Relaxed structures from a DFT study of Ir on Ru's site at the prismatic ⟨a⟩ edge dislocation in Ru (P63/mmc)

They can include metastable forms and reference structures, such as a clean host or a free molecule. Learned potentials proposed many of the starting structures, and made any amorphous part.

The defect in the dipole's cell (IrRu647), relaxed in PBEsol with the first 422 atoms held:
648
Lattice="36.5623 0 0 1.2785 27.9945 0 0 0 8.4954" pbc="T T T"
Ru 13.59 1.647 0.001
Ru 35.95 1.571 0.001
Ru 2.203 1.706 0.001
Ru 5.069 1.844 0.001
Ru 10.767 1.772 0.001
Ru 7.897 1.909 0.001
Ru 34.426 3.784 0.001
Ru 0.657 3.914 0.001
Ru 15.121 3.865 0.001
Ru 12.313 3.998 0.001
Ru 3.474 4.056 0.001
Ru 9.509 4.143 0.001
Ru 6.395 4.243 0.001
Ru 30.207 5.932 0.001
Ru 19.352 6 0.001
Ru 32.933 6.026 0.001
Ru 16.627 6.112 0.001
Ru 35.669 6.143 0.001
Ru 13.882 6.231 0.001
Ru 1.887 6.271 0.001
Ru 4.671 6.44 0
Ru 8.126 6.424 0.002
Ru 11.076 6.373 0.001
Ru 23.445 8.224 0.001
Ru 26.122 8.202 0.002
Ru 28.802 8.229 0.001
Ru 20.774 8.295 0.001
Ru 31.477 8.304 0.001
Ru 18.115 8.397 0.001
Ru 34.137 8.417 0.001
Ru 15.479 8.521 0.001
Ru 36.764 8.554 0.001
Ru 2.775 8.739 0.001
Ru 12.884 8.674 0.001
Ru 5.314 8.927 0
Ru 10.343 8.872 0.001
Ru 7.816 8.973 0
Ru 24.787 10.545 0.002
Ru 27.44 10.544 0.001
Ru 22.142 10.601 0.001
Ru 30.089 10.6 0.002
Ru 19.509 10.702 0.001
Ru 32.725 10.705 0.001
Ru 16.89 10.828 0.001
Ru 35.343 10.842 0.001
Ru 1.378 11.002 0.001
Ru 14.286 10.968 0.001
Ru 11.699 11.111 0
Ru 3.963 11.15 0
Ru 9.12 11.232 0
Ru 6.54 11.268 0
Ru 23.478 12.915 0.002
Ru 26.106 12.871 0.002
Ru 28.738 12.902 0.002
Ru 20.863 13.015 0.002
Ru 31.356 13.002 0.001
Ru 18.256 13.143 0.001
Ru 33.964 13.14 0.001
Ru 15.657 13.281 0.001
Ru 36.562 13.297 0.001
Ru 2.6 13.446 0.001
Ru 13.059 13.422 0.001
Ru 10.453 13.534 0
Ru 5.211 13.555 0
Ru 7.834 13.588 0
Ru 32.605 15.429 0.001
Ru 19.609 15.453 0.001
Ru 17.01 15.596 0.001
Ru 35.2 15.591 0.001
Ru 1.245 15.732 0.001
Ru 14.404 15.726 0.001
Ru 3.868 15.844 0.001
Ru 11.784 15.834 0.001
Ru 6.508 15.903 0
Ru 9.151 15.898 0
Ru 15.769 18.034 0.001
Ru 36.43 18.025 0.001
Ru 2.503 18.141 0.001
Ru 13.133 18.141 0.001
Ru 5.159 18.216 0.001
Ru 7.822 18.243 0
Ru 10.483 18.217 0.001
Ru 1.092 20.422 0.001
Ru 14.523 20.439 0.001
Ru 3.776 20.514 0.001
Ru 11.845 20.524 0.001
Ru 6.469 20.566 0.001
Ru 9.158 20.57 0.001
Ru 2.343 22.786 0.001
Ru 13.249 22.813 0.001
Ru 5.077 22.868 0.001
Ru 7.804 22.904 0.001
Ru 10.526 22.884 0.001
Ru 37.432 25.022 0.001
Ru 3.651 25.136 0.001
Ru 14.694 25.067 0.001
Ru 6.417 25.216 0.001
Ru 9.171 25.229 0.001
Ru 11.925 25.176 0.001
Ru 2.173 27.36 0.001
Ru 13.38 27.418 0.001
Ru 4.981 27.483 0.001
Ru 10.567 27.534 0.001
Ru 7.786 27.562 0.001
Ru 14.957 0.839 2.125
Ru 34.579 0.771 2.125
Ru 0.827 0.902 2.125
Ru 3.659 1.037 2.125
Ru 12.157 0.965 2.125
Ru 6.496 1.134 2.125
Ru 9.307 1.102 2.125
Ru 35.86 3.106 2.125
Ru 2.108 3.243 2.125
Ru 13.678 3.187 2.125
Ru 10.872 3.315 2.124
Ru 4.968 3.399 2.125
Ru 7.934 3.515 2.124
Ru 31.595 5.213 2.125
Ru 17.957 5.288 2.125
Ru 34.339 5.323 2.125
Ru 0.541 5.446 2.125
Ru 15.217 5.404 2.125
Ru 12.43 5.527 2.125
Ru 3.346 5.568 2.125
Ru 6.318 5.638 2.125
Ru 9.603 5.611 2.124
Ru 24.779 7.427 2.125
Ru 27.469 7.432 2.125
Ru 22.092 7.472 2.125
Ru 30.161 7.484 2.125
Ru 19.414 7.556 2.125
Ru 32.845 7.577 2.125
Ru 16.748 7.666 2.125
Ru 35.508 7.695 2.125
Ru 1.57 7.84 2.125
Ru 14.112 7.795 2.125
Ru 4.108 8.04 2.125
Ru 6.596 8.019 2.122
Ru 11.534 7.96 2.124
Ru 9.025 8.075 2.125
Ru 23.453 9.779 2.125
Ru 26.115 9.755 2.125
Ru 28.778 9.782 2.125
Ru 20.803 9.855 2.125
Ru 31.433 9.858 2.125
Ru 18.169 9.961 2.125
Ru 34.069 9.974 2.125
Ru 15.552 10.085 2.125
Ru 36.681 10.11 2.125
Ru 12.957 10.219 2.124
Ru 2.706 10.267 2.124
Ru 5.28 10.43 2.124
Ru 10.38 10.374 2.124
Ru 7.823 10.495 2.124
Ru 24.786 12.099 2.125
Ru 27.429 12.095 2.126
Ru 22.152 12.162 2.125
Ru 30.068 12.155 2.125
Ru 19.533 12.269 2.125
Ru 32.691 12.267 2.125
Ru 16.926 12.399 2.125
Ru 35.298 12.409 2.125
Ru 14.328 12.541 2.125
Ru 1.331 12.571 2.125
Ru 3.927 12.704 2.124
Ru 11.735 12.678 2.124
Ru 6.529 12.803 2.124
Ru 9.135 12.777 2.124
Ru 20.877 14.573 2.125
Ru 31.336 14.554 2.125
Ru 18.28 14.714 2.125
Ru 33.936 14.703 2.125
Ru 15.679 14.852 2.125
Ru 36.534 14.86 2.125
Ru 2.579 14.997 2.124
Ru 13.073 14.981 2.124
Ru 5.198 15.096 2.124
Ru 7.83 15.126 2.124
Ru 10.457 15.081 2.124
Ru 17.046 17.167 2.125
Ru 35.156 17.157 2.125
Ru 1.212 17.295 2.125
Ru 14.427 17.294 2.125
Ru 3.847 17.399 2.124
Ru 11.796 17.395 2.124
Ru 6.497 17.454 2.124
Ru 9.149 17.451 2.124
Ru 15.822 19.598 2.125
Ru 36.362 19.583 2.125
Ru 2.46 19.695 2.125
Ru 13.163 19.7 2.124
Ru 5.136 19.769 2.124
Ru 7.815 19.795 2.124
Ru 10.493 19.772 2.124
Ru 1.005 21.973 2.125
Ru 14.585 21.995 2.125
Ru 3.73 22.066 2.125
Ru 6.45 22.121 2.124
Ru 9.16 22.127 2.124
Ru 11.872 22.081 2.124
Ru 2.289 24.333 2.125
Ru 5.052 24.422 2.124
Ru 10.537 24.442 2.125
Ru 13.284 24.367 2.125
Ru 7.796 24.463 2.124
Ru 14.748 26.611 2.125
Ru 37.363 26.559 2.125
Ru 3.606 26.682 2.125
Ru 11.949 26.733 2.125
Ru 6.4 26.777 2.125
Ru 9.174 26.795 2.124
Ru 13.59 1.647 4.249
Ru 35.95 1.571 4.249
Ru 2.203 1.706 4.249
Ru 5.069 1.844 4.248
Ru 10.767 1.772 4.249
Ru 7.897 1.909 4.248
Ru 34.426 3.784 4.249
Ru 0.657 3.914 4.249
Ru 15.121 3.864 4.249
Ru 12.313 3.998 4.249
Ru 3.474 4.056 4.248
Ru 9.509 4.143 4.249
Ru 6.395 4.243 4.249
Ru 30.207 5.932 4.249
Ru 19.352 6 4.249
Ru 32.933 6.026 4.249
Ru 16.627 6.112 4.249
Ru 35.669 6.143 4.249
Ru 13.882 6.231 4.248
Ru 1.887 6.271 4.248
Ru 4.671 6.439 4.248
Ru 8.126 6.424 4.25
Ru 11.076 6.373 4.249
Ru 23.445 8.224 4.249
Ru 26.122 8.202 4.249
Ru 28.802 8.229 4.249
Ru 20.774 8.295 4.249
Ru 31.477 8.304 4.249
Ru 18.115 8.397 4.249
Ru 34.137 8.417 4.249
Ru 15.479 8.521 4.249
Ru 36.764 8.554 4.249
Ru 2.775 8.739 4.248
Ru 12.884 8.674 4.248
Ru 5.314 8.927 4.248
Ru 10.343 8.872 4.249
Ru 7.816 8.973 4.247
Ru 24.787 10.545 4.249
Ru 27.44 10.544 4.249
Ru 22.142 10.601 4.249
Ru 30.089 10.6 4.249
Ru 19.509 10.702 4.249
Ru 32.725 10.705 4.249
Ru 16.89 10.828 4.249
Ru 35.343 10.842 4.249
Ru 1.378 11.002 4.248
Ru 14.286 10.968 4.249
Ru 11.699 11.111 4.248
Ru 3.963 11.15 4.248
Ru 9.12 11.232 4.248
Ru 6.54 11.268 4.248
Ru 23.478 12.915 4.249
Ru 26.106 12.871 4.249
Ru 28.738 12.902 4.249
Ru 20.863 13.015 4.249
Ru 31.356 13.002 4.249
Ru 18.256 13.143 4.249
Ru 33.964 13.14 4.249
Ru 15.657 13.281 4.249
Ru 36.562 13.297 4.249
Ru 2.6 13.446 4.248
Ru 13.059 13.422 4.248
Ru 10.453 13.534 4.248
Ru 5.211 13.555 4.248
Ru 7.834 13.588 4.248
Ru 32.605 15.429 4.249
Ru 19.609 15.453 4.249
Ru 17.01 15.596 4.249
Ru 35.2 15.591 4.249
Ru 1.245 15.732 4.248
Ru 14.404 15.726 4.248
Ru 3.868 15.844 4.248
Ru 11.784 15.834 4.248
Ru 6.508 15.903 4.248
Ru 9.151 15.898 4.248
Ru 15.769 18.034 4.249
Ru 36.43 18.025 4.249
Ru 2.503 18.141 4.248
Ru 13.133 18.141 4.248
Ru 5.159 18.216 4.248
Ru 7.822 18.243 4.248
Ru 10.483 18.217 4.248
Ru 1.092 20.422 4.249
Ru 14.523 20.439 4.248
Ru 3.776 20.514 4.248
Ru 11.845 20.524 4.248
Ru 6.469 20.566 4.248
Ru 9.158 20.57 4.248
Ru 2.343 22.786 4.249
Ru 13.249 22.813 4.248
Ru 5.077 22.868 4.248
Ru 7.804 22.904 4.248
Ru 10.526 22.884 4.248
Ru 37.432 25.022 4.249
Ru 3.651 25.136 4.249
Ru 14.694 25.067 4.249
Ru 6.417 25.216 4.248
Ru 9.171 25.229 4.248
Ru 11.925 25.176 4.248
Ru 2.173 27.36 4.249
Ru 13.38 27.418 4.249
Ru 4.981 27.483 4.249
Ru 10.567 27.534 4.248
Ru 7.786 27.562 4.248
Ru 14.957 0.839 6.372
Ru 34.579 0.771 6.373
Ru 0.827 0.902 6.372
Ru 3.659 1.037 6.372
Ru 12.157 0.965 6.373
Ru 6.496 1.134 6.372
Ru 9.307 1.102 6.372
Ru 35.86 3.106 6.372
Ru 2.108 3.243 6.372
Ru 13.678 3.187 6.373
Ru 10.872 3.315 6.372
Ru 4.968 3.399 6.372
Ru 7.934 3.515 6.372
Ru 31.595 5.213 6.373
Ru 17.957 5.288 6.373
Ru 34.339 5.323 6.372
Ru 0.541 5.446 6.372
Ru 15.217 5.404 6.373
Ru 12.43 5.527 6.373
Ru 3.346 5.568 6.373
Ru 6.318 5.638 6.373
Ru 9.602 5.611 6.372
Ru 24.779 7.427 6.373
Ru 27.469 7.432 6.373
Ru 22.092 7.472 6.373
Ru 30.161 7.484 6.373
Ru 19.414 7.556 6.373
Ru 32.845 7.577 6.372
Ru 16.748 7.666 6.373
Ru 35.508 7.695 6.373
Ru 1.57 7.84 6.373
Ru 14.112 7.795 6.372
Ru 4.108 8.04 6.372
Ru 6.596 8.019 6.37
Ru 11.534 7.96 6.372
Ru 9.025 8.075 6.372
Ru 23.453 9.779 6.373
Ru 26.115 9.755 6.373
Ru 28.778 9.782 6.373
Ru 20.803 9.855 6.373
Ru 31.433 9.858 6.373
Ru 18.169 9.961 6.373
Ru 34.069 9.974 6.373
Ru 15.552 10.085 6.372
Ru 36.681 10.11 6.372
Ru 12.957 10.219 6.372
Ru 2.706 10.267 6.372
Ru 5.28 10.43 6.371
Ru 10.38 10.374 6.372
Ru 7.823 10.495 6.371
Ru 24.786 12.099 6.373
Ru 27.429 12.095 6.373
Ru 22.152 12.162 6.373
Ru 30.068 12.155 6.373
Ru 19.533 12.269 6.373
Ru 32.691 12.267 6.373
Ru 16.926 12.399 6.372
Ru 35.298 12.409 6.372
Ru 14.328 12.541 6.372
Ru 1.331 12.571 6.372
Ru 3.927 12.704 6.372
Ru 11.735 12.678 6.372
Ru 6.529 12.803 6.371
Ru 9.135 12.777 6.371
Ru 20.877 14.573 6.373
Ru 31.336 14.554 6.373
Ru 18.28 14.714 6.372
Ru 33.936 14.703 6.373
Ru 15.679 14.852 6.372
Ru 36.534 14.86 6.372
Ru 2.579 14.997 6.372
Ru 13.073 14.981 6.372
Ru 5.198 15.096 6.371
Ru 7.83 15.126 6.372
Ru 10.457 15.081 6.371
Ru 17.046 17.167 6.372
Ru 35.156 17.157 6.373
Ru 1.212 17.295 6.372
Ru 14.427 17.294 6.372
Ru 3.847 17.399 6.372
Ru 11.796 17.395 6.372
Ru 6.497 17.454 6.372
Ru 9.149 17.451 6.372
Ru 15.822 19.598 6.372
Ru 36.362 19.583 6.372
Ru 2.46 19.695 6.372
Ru 13.163 19.7 6.372
Ru 5.136 19.769 6.372
Ru 7.815 19.795 6.372
Ru 10.493 19.772 6.372
Ru 1.005 21.973 6.372
Ru 14.585 21.995 6.372
Ru 3.73 22.066 6.372
Ru 6.45 22.121 6.372
Ru 9.16 22.127 6.372
Ru 11.872 22.081 6.372
Ru 2.289 24.333 6.372
Ru 5.052 24.422 6.372
Ru 10.537 24.442 6.372
Ru 13.284 24.367 6.372
Ru 7.796 24.463 6.372
Ru 14.748 26.611 6.372
Ru 37.363 26.559 6.372
Ru 3.606 26.682 6.372
Ru 11.949 26.733 6.372
Ru 6.4 26.777 6.372
Ru 9.174 26.795 6.372
Ru 24.766 1.2 0.001
Ru 27.54 1.219 0.001
Ru 21.992 1.259 0.001
Ru 30.334 1.317 0.001
Ru 19.19 1.385 0.001
Ru 33.139 1.441 0.001
Ru 16.395 1.511 0.001
Ru 26.142 3.533 0.001
Ru 20.654 3.629 0.001
Ru 23.402 3.552 0.001
Ru 28.888 3.576 0.001
Ru 17.89 3.741 0.001
Ru 31.651 3.667 0.001
Ru 22.066 5.915 0.001
Ru 24.777 5.869 0.001
Ru 27.488 5.876 0.001
Ru 24.801 15.218 0.002
Ru 27.407 15.195 0.002
Ru 22.201 15.317 0.001
Ru 30.01 15.296 0.002
Ru 26.112 17.499 0.002
Ru 23.556 17.621 0.002
Ru 28.655 17.57 0.002
Ru 31.23 17.733 0.002
Ru 20.979 17.775 0.001
Ru 18.384 17.91 0.001
Ru 33.817 17.889 0.001
Ru 24.909 19.925 0.001
Ru 22.4 20.035 0.002
Ru 27.337 19.976 0.004
Ru 29.828 19.958 0.001
Ru 19.823 20.199 0.001
Ru 32.367 20.16 0.001
Ru 17.189 20.329 0.001
Ru 34.992 20.304 0.001
Ru 27.646 22.342 0.001
Ru 24.335 22.379 0.001
Ru 30.603 22.43 0.001
Ru 21.504 22.467 0.001
Ru 18.72 22.591 0.001
Ru 33.402 22.554 0.001
Ru 15.98 22.707 0.001
Ru 36.163 22.677 0.001
Ir 26.015 24.474 0.002
Ru 28.985 24.6 0.001
Ru 23.054 24.68 0.001
Ru 20.264 24.809 0.001
Ru 31.83 24.757 0.001
Ru 17.464 24.945 0.001
Ru 34.646 24.894 0.001
Ru 24.634 26.89 0.001
Ru 27.443 26.86 0.001
Ru 21.781 27.031 0.001
Ru 30.283 26.963 0.001
Ru 33.114 27.097 0.001
Ru 18.981 27.156 0.001
Ru 35.924 27.229 0.001
Ru 16.175 27.292 0.001
Ru 26.154 0.432 2.125
Ru 23.372 0.458 2.126
Ru 28.959 0.516 2.125
Ru 20.559 0.578 2.125
Ru 31.767 0.639 2.125
Ru 17.763 0.704 2.125
Ru 22.015 2.819 2.125
Ru 24.768 2.767 2.125
Ru 27.522 2.781 2.125
Ru 19.245 2.928 2.125
Ru 30.288 2.863 2.125
Ru 33.071 2.978 2.125
Ru 16.472 3.05 2.125
Ru 23.413 5.112 2.125
Ru 26.134 5.092 2.125
Ru 28.861 5.13 2.125
Ru 20.689 5.182 2.125
Ru 26.102 14.409 2.126
Ru 28.726 14.444 2.126
Ru 23.483 14.461 2.125
Ru 27.395 16.729 2.126
Ru 24.815 16.763 2.125
Ru 22.237 16.884 2.125
Ru 29.972 16.85 2.126
Ru 19.65 17.027 2.125
Ru 32.558 16.997 2.125
Ru 26.118 19.023 2.124
Ru 23.591 19.123 2.123
Ru 28.62 19.074 2.125
Ru 21.052 19.32 2.125
Ru 31.16 19.263 2.125
Ru 33.734 19.445 2.125
Ru 18.457 19.473 2.125
Ru 22.857 21.62 2.123
Ru 29.294 21.554 2.126
Ru 32.06 21.73 2.125
Ru 20.052 21.764 2.125
Ru 17.31 21.883 2.125
Ru 34.834 21.856 2.125
Ru 27.567 23.746 2.129
Ru 24.419 23.849 2.128
Ru 30.47 23.945 2.126
Ru 21.622 23.996 2.125
Ru 18.817 24.131 2.124
Ru 33.286 24.087 2.124
Ru 36.077 24.215 2.125
Ru 16.047 24.254 2.125
Ru 26.045 26.084 2.134
Ru 23.167 26.224 2.127
Ru 28.877 26.154 2.127
Ru 20.349 26.348 2.125
Ru 31.739 26.294 2.126
Ru 34.554 26.429 2.125
Ru 17.542 26.484 2.124
Ru 25.808 21.571 2.154
Ru 24.766 1.201 4.249
Ru 27.54 1.22 4.249
Ru 21.991 1.261 4.249
Ru 30.335 1.317 4.249
Ru 19.189 1.385 4.249
Ru 33.139 1.441 4.249
Ru 16.396 1.511 4.249
Ru 26.142 3.533 4.249
Ru 20.654 3.628 4.249
Ru 23.401 3.553 4.249
Ru 28.887 3.576 4.249
Ru 17.89 3.741 4.249
Ru 31.65 3.667 4.249
Ru 22.066 5.915 4.249
Ru 24.777 5.869 4.249
Ru 27.488 5.876 4.249
Ru 24.801 15.219 4.25
Ru 27.407 15.195 4.25
Ru 22.201 15.317 4.249
Ru 30.009 15.296 4.249
Ru 26.112 17.5 4.25
Ru 23.555 17.621 4.249
Ru 28.655 17.572 4.25
Ru 31.23 17.734 4.249
Ru 20.979 17.775 4.249
Ru 18.385 17.91 4.249
Ru 33.817 17.889 4.249
Ru 24.909 19.919 4.249
Ru 22.401 20.035 4.249
Ru 29.826 19.96 4.249
Ru 19.823 20.2 4.249
Ru 32.366 20.161 4.249
Ru 17.189 20.329 4.249
Ru 34.992 20.304 4.249
Ru 27.659 22.347 4.248
Ru 24.316 22.385 4.249
Ru 30.603 22.43 4.249
Ru 21.504 22.467 4.249
Ru 18.719 22.591 4.249
Ru 33.402 22.554 4.249
Ru 15.981 22.707 4.249
Ru 36.163 22.677 4.249
Ru 26.015 24.463 4.249
Ru 28.981 24.602 4.249
Ru 23.058 24.682 4.249
Ru 20.259 24.808 4.248
Ru 31.835 24.757 4.249
Ru 17.465 24.945 4.249
Ru 34.645 24.894 4.249
Ru 24.635 26.889 4.249
Ru 27.442 26.861 4.249
Ru 21.781 27.032 4.249
Ru 30.283 26.963 4.249
Ru 33.115 27.098 4.249
Ru 18.98 27.156 4.249
Ru 35.924 27.229 4.249
Ru 16.176 27.292 4.249
Ru 27.332 19.974 4.251
Ru 25.808 21.571 6.339
Ru 26.154 0.432 6.373
Ru 23.372 0.458 6.373
Ru 28.959 0.516 6.373
Ru 20.559 0.578 6.373
Ru 31.767 0.639 6.373
Ru 17.763 0.704 6.373
Ru 22.015 2.819 6.373
Ru 24.768 2.767 6.373
Ru 27.522 2.781 6.373
Ru 19.245 2.928 6.373
Ru 30.288 2.863 6.373
Ru 33.071 2.978 6.373
Ru 16.472 3.05 6.373
Ru 23.413 5.112 6.373
Ru 26.134 5.092 6.373
Ru 28.861 5.13 6.373
Ru 20.689 5.182 6.373
Ru 26.102 14.409 6.373
Ru 28.726 14.444 6.373
Ru 23.483 14.461 6.373
Ru 27.395 16.729 6.373
Ru 24.815 16.763 6.373
Ru 22.237 16.884 6.373
Ru 29.972 16.851 6.373
Ru 19.65 17.027 6.373
Ru 32.558 16.997 6.373
Ru 26.118 19.023 6.377
Ru 23.592 19.123 6.374
Ru 28.62 19.074 6.374
Ru 21.052 19.321 6.373
Ru 31.16 19.263 6.373
Ru 33.734 19.445 6.373
Ru 18.457 19.473 6.373
Ru 22.856 21.62 6.374
Ru 29.294 21.554 6.373
Ru 32.06 21.73 6.373
Ru 20.052 21.764 6.373
Ru 17.31 21.883 6.373
Ru 34.834 21.856 6.373
Ru 27.566 23.745 6.368
Ru 24.419 23.849 6.369
Ru 30.47 23.945 6.372
Ru 21.622 23.996 6.372
Ru 18.817 24.131 6.373
Ru 33.286 24.087 6.373
Ru 36.077 24.215 6.373
Ru 16.047 24.254 6.372
Ru 26.045 26.084 6.364
Ru 23.167 26.224 6.37
Ru 28.876 26.154 6.371
Ru 20.349 26.348 6.372
Ru 31.739 26.294 6.372
Ru 34.554 26.429 6.373
Ru 17.542 26.484 6.373
